Relaxed point defects in BaGe4O9 (P321)

Each is one defect in a periodic cell, named by the atoms that it adds and removes. Nearby atoms may have rearranged, and its site needn't be the most stable one. Unless it was free, the lattice is the bulk crystal's, which may come from another functional.

One O vacancy (Ba6Ge24O53, charge +2), loosely relaxed in r2SCAN:
83
Lattice="0 0 -9.5098 5.8247 -10.0887 0 -5.8247 -10.0887 0" pbc="T T T"
Ge -0.015 -13.326 -9.125
O 1.382 -6.084 -8.864
O -0.12 -8.299 -8.831
O -1.19 -5.843 -8.753
O -0.22 -18.674 -8.456
O 4.626 -11.028 -8.526
O -4.356 -10.717 -8.501
O -1.51 -12.867 -8.228
O 2.648 -9.041 -8.118
O -3.312 -7.767 -8.145
O 0.665 -3.344 -8.066
O 0.992 -13.24 -7.476
Ge 1.001 -8.67 -7.537
Ge -2.143 -6.588 -7.485
Ge 1.066 -5.012 -7.519
Ge 0.976 -18.136 -7.284
Ge -4.702 -11.903 -7.256
Ge 3.814 -10.11 -7.26
O 2.847 -15.173 -6.999
O 0.226 -10.234 -7.044
O 2.771 -4.97 -6.91
O 0.339 -16.479 -6.769
Ge -2.132 -13.563 -6.736
Ge 1.157 -14.894 -6.49
Ge 1.092 -11.671 -6.47
O 2.834 -11.433 -6.46
O -3.193 -12.219 -6.269
O 1.31 -7.495 -6.266
O -1.416 -7.531 -6.186
O -0.076 -5.193 -6.197
O -0.054 -1.402 -6.022
O 4.511 -9.166 -5.942
O -4.469 -9.102 -5.913
O -0.795 -14.275 -5.786
Ge -0.046 -6.764 -5.159
O 1.596 -14.137 -4.967
Ge 0.038 -20.068 -4.871
O 0.256 -11.854 -4.947
Ba 3.859 -6.751 -4.866
Ba -1.655 -3.336 -4.886
Ba -2.008 -10.012 -4.839
Ge 0.023 -13.543 -4.161
O -0.123 -8.301 -4.114
O 1.358 -6.119 -4.082
O -1.229 -5.854 -3.988
O 4.653 -10.97 -3.799
O -4.379 -10.679 -3.788
O -0.228 -18.617 -3.653
O -1.63 -12.921 -3.618
O 2.67 -8.956 -3.359
O -0.151 -15.184 -3.299
O -3.353 -7.781 -3.313
O 0.688 -3.316 -3.346
Ge 1.008 -8.584 -2.817
Ge 1.009 -4.991 -2.776
Ge -2.195 -6.565 -2.692
O 0.952 -13.09 -2.577
Ge -4.735 -11.849 -2.513
Ge 3.848 -10.045 -2.543
Ge 0.978 -18.25 -2.395
O 0.204 -10.131 -2.321
O 2.717 -15.203 -2.187
Ge -2.229 -13.553 -2.093
O 2.691 -4.977 -2.144
Ge 0.932 -15.139 -1.844
Ge 1.137 -11.523 -1.792
O 2.873 -11.332 -1.721
O -3.209 -12.161 -1.575
O 1.325 -7.488 -1.483
O -0.138 -5.19 -1.462
O 0.489 -16.85 -1.401
O -1.402 -7.529 -1.431
O -4.426 -9.411 -1.209
O 4.572 -9.195 -1.184
O -0.103 -1.523 -1.241
O -1.047 -14.155 -0.914
Ge -0.034 -6.76 -0.399
O 0.427 -11.696 -0.175
Ba 3.789 -6.852 -0.181
O 1.247 -14.496 -0.148
Ge -5.79 -10.097 -0.101
Ba -2.011 -9.984 -0.116
Ba -1.827 -3.395 -0.141

One O vacancy (Ba6Ge24O53, charge -2), loosely relaxed in r2SCAN:
83
Lattice="0 0 -9.5098 5.8247 -10.0887 0 -5.8247 -10.0887 0" pbc="T T T"
Ba -2.02 -10.113 -9.454
Ba -1.952 -3.379 -9.507
Ba -1.907 -16.837 -9.443
Ge -0.129 -13.455 -8.941
O -0.007 -8.295 -8.89
O -1.285 -5.949 -8.893
O 1.39 -6.028 -8.82
O 4.445 -10.964 -8.591
O -4.49 -10.739 -8.538
O -0.18 -18.66 -8.428
O -0.033 -15.114 -8.113
O -3.299 -7.928 -8.112
O 0.418 -3.311 -8.104
O 2.743 -8.992 -7.998
O 1.316 -12.824 -7.884
O -1.384 -12.628 -7.858
Ge 1.076 -8.615 -7.541
Ge -2.189 -6.632 -7.547
Ge 1.109 -4.846 -7.52
Ge 1.018 -18.318 -7.175
O 2.693 -15.271 -7.208
Ge -4.636 -11.914 -7.142
Ge 3.891 -10.168 -7.112
O 0.186 -10.097 -7.061
O -3.065 -14.858 -6.878
Ge 1.046 -11.608 -6.653
Ge 0.926 -15.148 -6.606
Ge -2.164 -13.276 -6.269
O -1.398 -7.557 -6.257
O -0.125 -5.202 -6.281
O 0.58 -16.882 -6.205
O 2.734 -11.231 -6.224
O 1.344 -7.472 -6.235
O -0.385 -1.269 -6.152
O -4.402 -9.395 -5.91
O 4.546 -9.037 -5.895
O -0.747 -14.484 -5.621
O 1.629 -14.189 -5.247
O 0.12 -11.922 -5.207
Ge -0.055 -6.742 -5.227
Ba -1.783 -3.312 -4.918
Ge -0.03 -20.093 -4.845
Ba -1.94 -10.161 -4.79
Ba 3.853 -6.679 -4.823
Ge 0.194 -13.54 -4.262
O -0.147 -8.259 -4.114
O 1.311 -6.079 -4.129
O -1.297 -5.875 -4.099
O -4.452 -10.788 -3.818
O -0.143 -18.586 -3.687
O 4.561 -10.941 -3.697
O 0.588 -3.307 -3.362
O -1.219 -12.729 -3.279
O 2.63 -8.972 -3.345
O -3.275 -7.906 -3.289
O 0.012 -15.082 -3.192
O 1.468 -12.803 -3.097
Ge 0.969 -8.585 -2.787
Ge -2.081 -6.688 -2.757
Ge 1.077 -4.943 -2.819
O -2.998 -14.979 -2.464
Ge 1.013 -1.784 -2.472
Ge 1.021 -18.333 -2.391
O 0.163 -10.129 -2.376
Ge 3.705 -10.077 -2.412
O -2.942 -5.251 -2.154
Ge -2.11 -13.508 -1.988
Ge 0.999 -11.637 -1.865
Ge 1.128 -15.253 -1.844
O -3.276 -12.205 -1.589
O -1.227 -7.612 -1.523
O 1.415 -7.445 -1.51
O -0.036 -5.178 -1.482
O 0.618 -16.913 -1.365
O 2.661 -11.14 -1.406
O -4.433 -9.53 -1.25
O 4.597 -9.134 -1.209
O -0.221 -1.549 -1.242
O -1.386 -14.247 -0.581
O 1.278 -14.037 -0.603
O -0.118 -11.898 -0.53
Ge 0.047 -6.742 -0.411
Ge 5.788 -10.118 -0.071

One O vacancy (Ba6Ge24O53, charge -1, atomic moments summing to 0.8 μB), relaxed in r2SCAN:
83
Lattice="0 0 -9.5098 5.8247 -10.0887 0 -5.8247 -10.0887 0" pbc="T T T"
Ba -1.903 -16.83 -9.485
Ba -2.001 -10.091 -9.478
Ba -1.936 -3.369 -9.493
Ge -0.103 -13.452 -8.978
O -0.015 -8.288 -8.93
O 1.381 -6.022 -8.87
O -1.274 -5.935 -8.884
O 4.513 -10.983 -8.498
O -4.44 -10.732 -8.458
O -0.182 -18.666 -8.379
O -0.057 -15.093 -8.093
O -3.306 -7.908 -8.095
O 0.495 -3.301 -8.069
O -1.44 -12.65 -7.95
O 2.729 -8.945 -8.038
O 1.295 -12.822 -7.873
Ge 1.048 -8.588 -7.57
Ge -2.164 -6.638 -7.54
Ge 1.079 -4.903 -7.535
O 2.735 -15.262 -7.179
Ge 3.82 -10.095 -7.152
Ge 1.033 -18.325 -7.136
Ge -4.601 -11.951 -7.13
O 0.204 -10.092 -7.107
O 2.741 -4.824 -6.914
Ge 0.98 -15.162 -6.661
Ge 1.05 -11.594 -6.647
Ge -2.238 -13.325 -6.45
O -1.377 -7.58 -6.263
O 1.35 -7.43 -6.289
O -0.16 -5.208 -6.3
O 0.581 -16.865 -6.192
O 2.747 -11.223 -6.236
O -0.169 -1.442 -5.996
O -4.373 -9.403 -5.874
O 4.592 -9.142 -5.878
O -0.946 -14.379 -5.588
O 1.503 -14.145 -5.296
O 0.039 -11.883 -5.251
Ge -0.042 -6.744 -5.232
Ba -1.832 -3.338 -4.864
Ba -1.941 -16.795 -4.8
Ge -5.797 -10.075 -4.802
Ba -1.932 -10.085 -4.741
Ge 0.078 -13.489 -4.284
O -0.072 -8.275 -4.15
O 1.326 -6.045 -4.168
O -1.292 -5.904 -4.11
O -0.149 -18.642 -3.657
O 4.605 -10.995 -3.663
O -4.39 -10.772 -3.722
O -1.35 -12.695 -3.327
O 2.684 -8.989 -3.327
O -3.293 -7.904 -3.286
O 0.602 -3.308 -3.347
O -0.054 -15.039 -3.22
O 1.383 -12.785 -3.129
Ge 1.017 -8.591 -2.806
Ge -2.116 -6.665 -2.761
Ge 1.073 -4.958 -2.819
Ge 1.017 -18.336 -2.37
O 0.19 -10.107 -2.355
Ge 3.756 -10.099 -2.395
O 2.811 -4.919 -2.418
Ge 1.027 -1.813 -2.428
O -2.985 -5.2 -2.253
Ge -2.132 -13.521 -1.988
Ge 1.089 -15.214 -1.89
Ge 1.02 -11.622 -1.865
O 1.401 -7.41 -1.553
O -3.295 -12.253 -1.496
O -1.273 -7.59 -1.524
O -0.077 -5.173 -1.505
O 0.594 -16.878 -1.405
O 2.7 -11.189 -1.419
O -4.418 -9.474 -1.165
O 4.605 -9.16 -1.16
O -0.186 -1.537 -1.182
O -1.304 -14.274 -0.645
O 1.312 -14.05 -0.6
O -0.101 -11.894 -0.537
Ge 0.024 -6.735 -0.447
Ge 0.001 -0.02 -0.022

One O vacancy (Ba6Ge24O53, charge +1, atomic moments summing to 0.7 μB), loosely relaxed in r2SCAN:
83
Lattice="0 0 -9.5098 5.8247 -10.0887 0 -5.8247 -10.0887 0" pbc="T T T"
Ge 0.002 -13.325 -9.052
O -0.056 -8.271 -8.929
O 1.349 -6.017 -8.934
O -1.302 -5.915 -8.923
O -0.194 -18.674 -8.465
O 4.586 -11.028 -8.442
O -4.404 -10.714 -8.437
O 2.663 -9.005 -8.107
O -3.315 -7.876 -8.102
O 0.627 -3.295 -8.098
O -1.225 -12.669 -7.854
O 1.344 -12.928 -7.796
Ge 1.002 -8.596 -7.569
Ge -2.122 -6.659 -7.561
Ge 1.108 -4.942 -7.576
Ge 0.986 -18.303 -7.209
Ge 3.755 -10.1 -7.189
Ge 1.035 -1.803 -7.19
O -2.985 -14.986 -7.111
O 0.181 -10.128 -7.119
O -2.941 -5.175 -7.02
Ge 1.119 -15.075 -6.726
Ge -2.155 -13.499 -6.606
Ge 1.022 -11.611 -6.61
O 0.409 -16.757 -6.479
O -1.275 -7.589 -6.329
O 1.392 -7.414 -6.323
O -0.074 -5.162 -6.292
O -3.297 -12.204 -6.21
O 2.723 -11.239 -6.241
O -4.437 -9.349 -5.911
O 4.57 -9.17 -5.93
O -0.152 -1.499 -5.928
O -1.266 -14.256 -5.305
O 1.383 -14.244 -5.181
O 0.031 -11.915 -5.203
Ge -0.001 -6.719 -5.243
Ge 0.006 -20.148 -4.813
Ba -1.975 -10.034 -4.803
Ba 3.878 -6.763 -4.825
Ba -1.864 -3.358 -4.803
Ge 0.024 -13.486 -4.172
O -0.056 -8.253 -4.192
O 1.357 -6.019 -4.156
O -1.308 -5.912 -4.161
O -0.178 -18.631 -3.682
O 4.59 -10.992 -3.704
O -4.405 -10.691 -3.689
O 2.686 -8.957 -3.351
O -3.31 -7.895 -3.335
O 0.662 -3.276 -3.34
O -0.161 -15.011 -3.074
O -1.269 -12.606 -3.125
O 1.399 -12.874 -3.031
Ge 1.016 -8.558 -2.845
Ge -2.126 -6.663 -2.804
Ge 1.098 -4.926 -2.808
Ge 1.026 -18.394 -2.411
Ge -4.753 -11.871 -2.416
O 0.171 -10.076 -2.404
Ge 3.768 -10.076 -2.448
O 2.807 -15.291 -2.269
O 2.813 -4.924 -2.286
Ge 1.052 -11.541 -1.951
Ge 1.074 -15.306 -1.853
Ge -2.125 -13.524 -1.893
O -1.296 -7.599 -1.563
O 1.384 -7.423 -1.553
O -0.117 -5.186 -1.561
O 2.72 -11.157 -1.467
O 0.584 -16.965 -1.417
O -3.286 -12.241 -1.436
O -4.405 -9.514 -1.184
O 4.618 -9.185 -1.189
O -0.163 -1.549 -1.174
O -1.321 -14.22 -0.465
O 0.076 -11.825 -0.506
Ge -0.016 -6.737 -0.484
O 1.261 -14.406 -0.323
Ba 3.795 -6.852 -0.154
Ba -1.991 -10.018 -0.058
Ba -1.884 -3.378 -0.086
Ge 0.006 -0.026 -0.051

One O vacancy (Ba6Ge24O53), relaxed in r2SCAN:
83
Lattice="0 0 -9.5098 5.8247 -10.0887 0 -5.8247 -10.0887 0" pbc="T T T"
Ba -1.959 -10.074 -9.509
Ge 0.081 -13.453 -8.945
O -0.029 -8.287 -8.944
O 1.346 -6.026 -8.923
O -1.305 -5.932 -8.919
O -0.191 -18.671 -8.446
O 4.592 -11.031 -8.385
O -4.409 -10.72 -8.417
O 2.667 -9.002 -8.072
O -3.316 -7.911 -8.053
O 0.61 -3.288 -8.095
O 1.463 -12.568 -8.02
O -1.203 -12.631 -7.859
Ge 1.004 -8.569 -7.555
Ge -2.163 -6.635 -7.55
Ge 1.11 -4.931 -7.576
Ge 0.97 -18.304 -7.162
O -2.977 -14.956 -7.16
Ge 1.007 -1.802 -7.169
O 2.788 -15.248 -7.116
Ge 3.736 -10.108 -7.137
Ge 0.957 -15.057 -6.954
O 0.153 -10.048 -7.039
Ge -2.148 -13.472 -6.631
Ge 1.009 -11.569 -6.633
O 0.407 -16.764 -6.447
O -1.274 -7.544 -6.322
O 1.408 -7.376 -6.322
O -0.061 -5.135 -6.28
O -3.309 -12.194 -6.22
O 2.682 -11.167 -6.131
O -4.447 -9.38 -5.885
O 4.582 -9.174 -5.899
O -0.167 -1.525 -5.885
O 1.293 -14.167 -5.404
O -1.357 -14.252 -5.283
O -0.059 -11.91 -5.279
Ge 0.022 -6.699 -5.237
Ge 0.001 -20.17 -4.771
Ba -1.91 -16.844 -4.794
Ba 3.857 -13.468 -4.801
Ba -1.972 -10.029 -4.817
Ge 0.015 -13.49 -4.257
O -0.038 -8.246 -4.183
O -1.281 -5.908 -4.164
O 1.385 -6.002 -4.148
O -0.162 -18.642 -3.651
O 4.582 -11.015 -3.666
O -4.399 -10.701 -3.647
O 2.684 -8.987 -3.318
O -3.284 -7.92 -3.336
O 0.681 -3.278 -3.309
O -0.094 -15.037 -3.168
O 1.415 -12.825 -3.174
O -1.242 -12.642 -3.124
Ge 1.011 -8.592 -2.823
Ge -2.1 -6.677 -2.82
Ge 1.14 -4.924 -2.784
Ge -4.717 -11.894 -2.373
O 0.165 -10.101 -2.367
Ge 3.728 -10.134 -2.404
Ge -4.77 -8.307 -2.397
O -2.996 -5.204 -2.364
O -2.976 -15.001 -2.254
Ge 0.987 -11.629 -1.954
Ge 1.105 -15.291 -1.907
Ge -2.039 -13.531 -1.825
O -1.294 -7.605 -1.559
O 1.386 -7.426 -1.556
O -0.096 -5.193 -1.554
O 0.615 -16.945 -1.425
O -3.239 -12.257 -1.398
O 2.662 -11.22 -1.448
O 4.581 -9.23 -1.153
O -4.399 -9.497 -1.146
O -0.134 -1.556 -1.136
O -0.088 -12.011 -0.612
O 1.375 -14.29 -0.478
Ge -0.015 -6.742 -0.479
O -1.255 -14.339 -0.439
Ba 3.8 -6.859 -0.128
Ba -1.9 -3.363 -0.034
Ge 0.006 -0.023 -0.021

One O vacancy (Ba6Ge24O53, charge +2), loosely relaxed in HSE06:
83
Lattice="0 0 -9.5098 5.8247 -10.0887 0 -5.8247 -10.0887 0" pbc="T T T"
Ge -0.018 -13.33 -9.149
O 1.376 -6.08 -8.855
O -0.116 -8.298 -8.825
O -1.197 -5.852 -8.754
O -0.205 -18.658 -8.458
O 4.628 -11.015 -8.519
O -4.356 -10.721 -8.494
O -1.494 -12.907 -8.226
O 2.644 -9.041 -8.101
O -3.305 -7.763 -8.123
O 0.671 -3.345 -8.041
O 0.98 -13.25 -7.478
Ge 0.996 -8.678 -7.531
Ge -2.14 -6.58 -7.474
Ge 1.075 -5.01 -7.508
Ge 0.978 -18.123 -7.28
Ge 3.803 -10.117 -7.256
Ge -4.691 -11.903 -7.247
O 0.231 -10.249 -7.064
O 2.849 -15.171 -7.002
O 2.77 -4.967 -6.899
O 0.354 -16.464 -6.782
Ge -2.125 -13.571 -6.733
Ge 1.164 -14.888 -6.498
Ge 1.089 -11.679 -6.478
O 2.825 -11.443 -6.477
O -3.17 -12.214 -6.29
O 1.298 -7.517 -6.256
O -1.416 -7.525 -6.182
O -0.07 -5.206 -6.199
O -0.034 -1.409 -6.01
O 4.5 -9.183 -5.94
O -4.484 -9.091 -5.912
O -0.794 -14.276 -5.787
Ge -0.048 -6.769 -5.153
O 1.591 -14.137 -4.976
O 0.247 -11.861 -4.971
Ge 0.033 -20.068 -4.872
Ba 3.853 -6.767 -4.87
Ba -1.651 -3.348 -4.902
Ba -2.022 -9.996 -4.845
Ge 0.026 -13.537 -4.167
O -0.121 -8.301 -4.099
O 1.348 -6.107 -4.078
O -1.241 -5.868 -3.989
O 4.646 -10.96 -3.795
O -4.389 -10.675 -3.78
O -0.22 -18.614 -3.657
O -1.616 -12.916 -3.617
O -0.144 -15.168 -3.301
O 2.669 -8.953 -3.332
O -3.349 -7.79 -3.289
O 0.677 -3.313 -3.325
Ge 1.004 -8.594 -2.804
Ge 1.017 -4.987 -2.769
Ge -2.197 -6.566 -2.687
O 0.971 -13.079 -2.598
Ge -4.734 -11.846 -2.509
Ge 3.84 -10.055 -2.533
Ge 0.971 -18.247 -2.393
O 0.212 -10.138 -2.314
O 2.712 -15.214 -2.186
O 2.691 -4.962 -2.154
Ge -2.224 -13.546 -2.104
Ge 0.933 -15.137 -1.854
Ge 1.137 -11.532 -1.793
O 2.866 -11.331 -1.712
O -3.201 -12.152 -1.598
O 1.312 -7.491 -1.483
O -0.125 -5.195 -1.46
O 0.48 -16.843 -1.418
O -1.401 -7.517 -1.426
O -4.436 -9.397 -1.201
O 4.572 -9.207 -1.185
O -0.089 -1.515 -1.234
O -1.056 -14.138 -0.928
Ge -0.035 -6.759 -0.394
O 1.238 -14.486 -0.17
O 0.417 -11.705 -0.188
Ba 3.77 -6.877 -0.209
Ba -1.791 -3.404 -0.156
Ge -5.787 -10.091 -0.09
Ba -2.031 -9.951 -0.123

One O vacancy (Ba6Ge24O53, charge +1, atomic moments summing to 0.7 μB), loosely relaxed in HSE06:
83
Lattice="0 0 -9.5098 5.8247 -10.0887 0 -5.8247 -10.0887 0" pbc="T T T"
Ge 0 -13.318 -9.07
O -0.05 -8.269 -8.925
O 1.345 -6.014 -8.929
O -1.301 -5.921 -8.916
O -0.185 -18.674 -8.46
O 4.585 -11.019 -8.44
O -4.408 -10.721 -8.436
O 2.663 -9.003 -8.093
O -3.311 -7.876 -8.085
O 0.626 -3.297 -8.08
O -1.225 -12.694 -7.863
O 1.324 -12.928 -7.802
Ge 1.002 -8.597 -7.567
Ge -2.117 -6.659 -7.555
Ge 1.108 -4.943 -7.572
Ge 0.99 -18.304 -7.204
Ge 3.753 -10.101 -7.186
Ge 1.039 -1.804 -7.187
O -2.989 -14.98 -7.112
O 0.195 -10.133 -7.125
O -2.944 -5.185 -7.021
Ge 1.128 -15.085 -6.713
Ge -2.154 -13.504 -6.61
Ge 1.022 -11.615 -6.615
O 0.413 -16.759 -6.484
O 2.721 -11.249 -6.26
O -1.278 -7.582 -6.323
O 1.382 -7.423 -6.32
O -0.066 -5.17 -6.291
O -3.289 -12.206 -6.226
O -4.441 -9.347 -5.907
O 4.567 -9.179 -5.929
O -0.142 -1.499 -5.926
O -1.269 -14.251 -5.307
O 1.383 -14.245 -5.18
O 0.034 -11.92 -5.214
Ge -0.002 -6.721 -5.241
Ge 0.006 -20.148 -4.812
Ba -1.972 -10.03 -4.8
Ba 3.877 -6.766 -4.83
Ba -1.866 -3.364 -4.81
Ge 0.025 -13.483 -4.176
O -0.049 -8.25 -4.187
O 1.352 -6.014 -4.154
O -1.308 -5.917 -4.154
O -0.171 -18.634 -3.679
O 4.588 -10.984 -3.703
O -4.413 -10.699 -3.687
O 2.687 -8.951 -3.336
O -3.306 -7.896 -3.316
O 0.653 -3.279 -3.324
O -0.152 -15.004 -3.078
O -1.269 -12.614 -3.132
O 1.391 -12.863 -3.036
Ge 1.017 -8.555 -2.841
Ge -2.126 -6.661 -2.799
Ge 1.096 -4.928 -2.805
Ge 1.025 -18.389 -2.408
Ge -4.756 -11.873 -2.415
O 0.186 -10.074 -2.407
Ge 3.767 -10.075 -2.448
O 2.799 -15.301 -2.266
O 2.808 -4.91 -2.297
Ge 1.053 -11.538 -1.956
Ge 1.071 -15.304 -1.856
Ge -2.126 -13.52 -1.902
O -1.297 -7.587 -1.558
O 1.376 -7.425 -1.553
O -0.108 -5.188 -1.557
O -3.282 -12.236 -1.454
O 2.721 -11.165 -1.482
O 0.578 -16.959 -1.427
O -4.413 -9.505 -1.18
O 4.613 -9.193 -1.187
O -0.156 -1.544 -1.171
O -1.321 -14.211 -0.48
O 0.077 -11.82 -0.515
Ge -0.015 -6.736 -0.482
O 1.253 -14.402 -0.333
Ba 3.776 -6.861 -0.165
Ba -1.996 -9.998 -0.066
Ba -1.87 -3.386 -0.077
Ge 0.006 -0.024 -0.047

One O vacancy (Ba6Ge24O53), loosely relaxed in HSE06:
83
Lattice="0 0 -9.5098 5.8247 -10.0887 0 -5.8247 -10.0887 0" pbc="T T T"
Ge 0.082 -13.45 -8.954
O -0.027 -8.282 -8.939
O 1.34 -6.02 -8.919
O -1.305 -5.939 -8.915
O -0.182 -18.671 -8.443
O 4.588 -11.019 -8.383
O -4.416 -10.725 -8.413
O 2.666 -8.998 -8.055
O 0.606 -3.288 -8.077
O 1.449 -12.574 -8.016
O -3.31 -7.914 -8.04
O -1.204 -12.649 -7.865
Ge 1.001 -8.566 -7.553
Ge 1.108 -4.93 -7.573
Ge -2.162 -6.635 -7.548
Ge 0.975 -18.301 -7.161
O -2.983 -14.948 -7.163
Ge 1.011 -1.803 -7.164
O 2.782 -15.26 -7.118
Ge 3.734 -10.108 -7.133
Ge 0.958 -15.055 -6.956
O 0.165 -10.05 -7.047
Ge -2.146 -13.476 -6.635
Ge 1.008 -11.569 -6.638
O 0.405 -16.764 -6.463
O -1.275 -7.535 -6.322
O 1.4 -7.381 -6.321
O -0.054 -5.142 -6.28
O -3.302 -12.196 -6.233
O 2.681 -11.174 -6.144
O -4.454 -9.375 -5.884
O 4.58 -9.183 -5.895
O -0.157 -1.522 -5.883
O 1.29 -14.176 -5.404
O -1.359 -14.246 -5.286
O -0.054 -11.915 -5.288
Ge 0.021 -6.7 -5.236
Ge 0.002 -20.17 -4.769
Ba -1.905 -16.841 -4.791
Ba 3.846 -13.475 -4.806
Ba -1.967 -10.024 -4.814
Ge 0.018 -13.492 -4.262
O -0.03 -8.246 -4.181
O -1.282 -5.915 -4.16
O 1.379 -5.998 -4.146
O 4.581 -11.006 -3.664
O -0.154 -18.645 -3.648
O -4.405 -10.71 -3.645
O 2.685 -8.983 -3.303
O -3.279 -7.923 -3.319
O 0.674 -3.28 -3.29
O -0.083 -15.031 -3.17
O 1.407 -12.817 -3.177
O -1.239 -12.653 -3.127
Ge 1.013 -8.589 -2.82
Ge -2.098 -6.679 -2.817
Ge 1.137 -4.926 -2.783
Ge -4.72 -11.894 -2.369
O 0.183 -10.101 -2.371
Ge 3.728 -10.131 -2.403
Ge -4.768 -8.305 -2.394
O -3.001 -5.217 -2.36
O -2.983 -14.987 -2.262
Ge 0.992 -11.628 -1.956
Ge 1.105 -15.292 -1.911
Ge -2.041 -13.529 -1.833
O -1.292 -7.594 -1.558
O 1.378 -7.431 -1.555
O -0.088 -5.195 -1.552
O 2.667 -11.227 -1.462
O 0.613 -16.942 -1.438
O -3.236 -12.255 -1.412
O -4.407 -9.49 -1.144
O 4.578 -9.237 -1.148
O -0.128 -1.554 -1.131
O -0.076 -12.005 -0.612
O 1.367 -14.291 -0.487
Ge -0.014 -6.74 -0.479
O -1.256 -14.328 -0.448
Ba 3.785 -6.865 -0.145
Ba -1.963 -10.067 -0.013
Ba -1.899 -3.367 -0.023
Ge 0.005 -0.022 -0.018

La in place of one Ba atom (Ba5Ge24LaO54, charge -1), loosely relaxed in r2SCAN:
84
Lattice="0 0 -9.5098 5.8247 -10.0887 0 -5.8247 -10.0887 0" pbc="T T T"
La -1.923 -10.123 -9.2
Ge -0.068 -13.418 -9.04
O -0.099 -8.37 -8.939
O 1.299 -6.131 -8.909
O -1.305 -5.961 -8.88
O 4.648 -11.038 -8.467
O -0.183 -18.721 -8.368
O -4.319 -10.791 -8.432
O 2.715 -8.976 -8.133
O 0.575 -3.341 -8.122
O -0.271 -15.002 -8.021
O -1.385 -12.511 -7.986
O -3.31 -7.971 -8.048
O 1.25 -13.047 -7.671
Ge 1.041 -8.632 -7.611
Ge 1.049 -4.995 -7.595
Ge -2.188 -6.668 -7.534
O 2.751 -15.265 -7.153
O 0.204 -10.168 -7.184
Ge 3.83 -10.072 -7.223
O 2.792 -4.924 -7.21
Ge 1.027 -1.863 -7.183
Ge 0.988 -18.328 -7.098
Ge -2.15 -13.533 -6.762
Ge 0.995 -15.076 -6.749
Ge 1.043 -11.641 -6.611
O 0.56 -16.805 -6.269
O 2.749 -11.215 -6.32
O -1.322 -7.592 -6.309
O 1.366 -7.47 -6.331
O -0.083 -5.2 -6.266
O -3.355 -12.345 -6.183
O -0.192 -1.525 -5.966
O -4.413 -9.436 -5.86
O 4.604 -9.168 -5.909
O -1.202 -14.301 -5.514
O 1.338 -14.21 -5.235
O 0.068 -11.877 -5.179
Ge -0.015 -6.787 -5.229
Ba -1.925 -3.4 -4.857
Ba -1.888 -16.833 -4.771
Ge 0.013 -0.035 -4.77
Ba -1.998 -10.208 -4.425
Ge -0.09 -13.504 -4.225
O -0.048 -8.331 -4.188
O 1.356 -6.107 -4.13
O -1.303 -5.972 -4.146
O 4.51 -11.008 -3.766
O -4.477 -10.814 -3.669
O -0.188 -18.697 -3.593
O -1.536 -12.72 -3.41
O 0.33 -3.409 -3.369
O -0.165 -15.114 -3.263
O 2.757 -8.913 -3.313
O -3.364 -7.874 -3.325
O 1.196 -12.961 -2.925
Ge 1.061 -8.611 -2.856
Ge -2.161 -6.668 -2.78
Ge 1.035 -4.963 -2.817
O 2.799 -15.25 -2.359
Ge -4.636 -12.123 -2.44
O 0.273 -10.155 -2.428
Ge 3.843 -10.069 -2.442
Ge 1.008 -18.327 -2.325
O 2.685 -4.794 -2.187
Ge 1.038 -15.145 -1.972
Ge -2.412 -13.132 -1.897
Ge 1.083 -11.597 -1.806
O -0.183 -5.285 -1.557
O 2.812 -11.244 -1.538
O -1.396 -7.649 -1.515
O 1.34 -7.493 -1.533
O 0.587 -16.828 -1.428
O -2.256 -11.43 -1.238
O -0.053 -1.519 -1.212
O 4.654 -9.173 -1.15
O -4.331 -9.35 -1.037
O -1.313 -14.024 -0.741
O 1.323 -14.193 -0.507
Ge -0.063 -6.814 -0.491
O 0.307 -11.726 -0.239
Ba -1.861 -3.398 -0.171
Ba -1.936 -16.704 -0.127
Ge -5.738 -10.117 -0.062
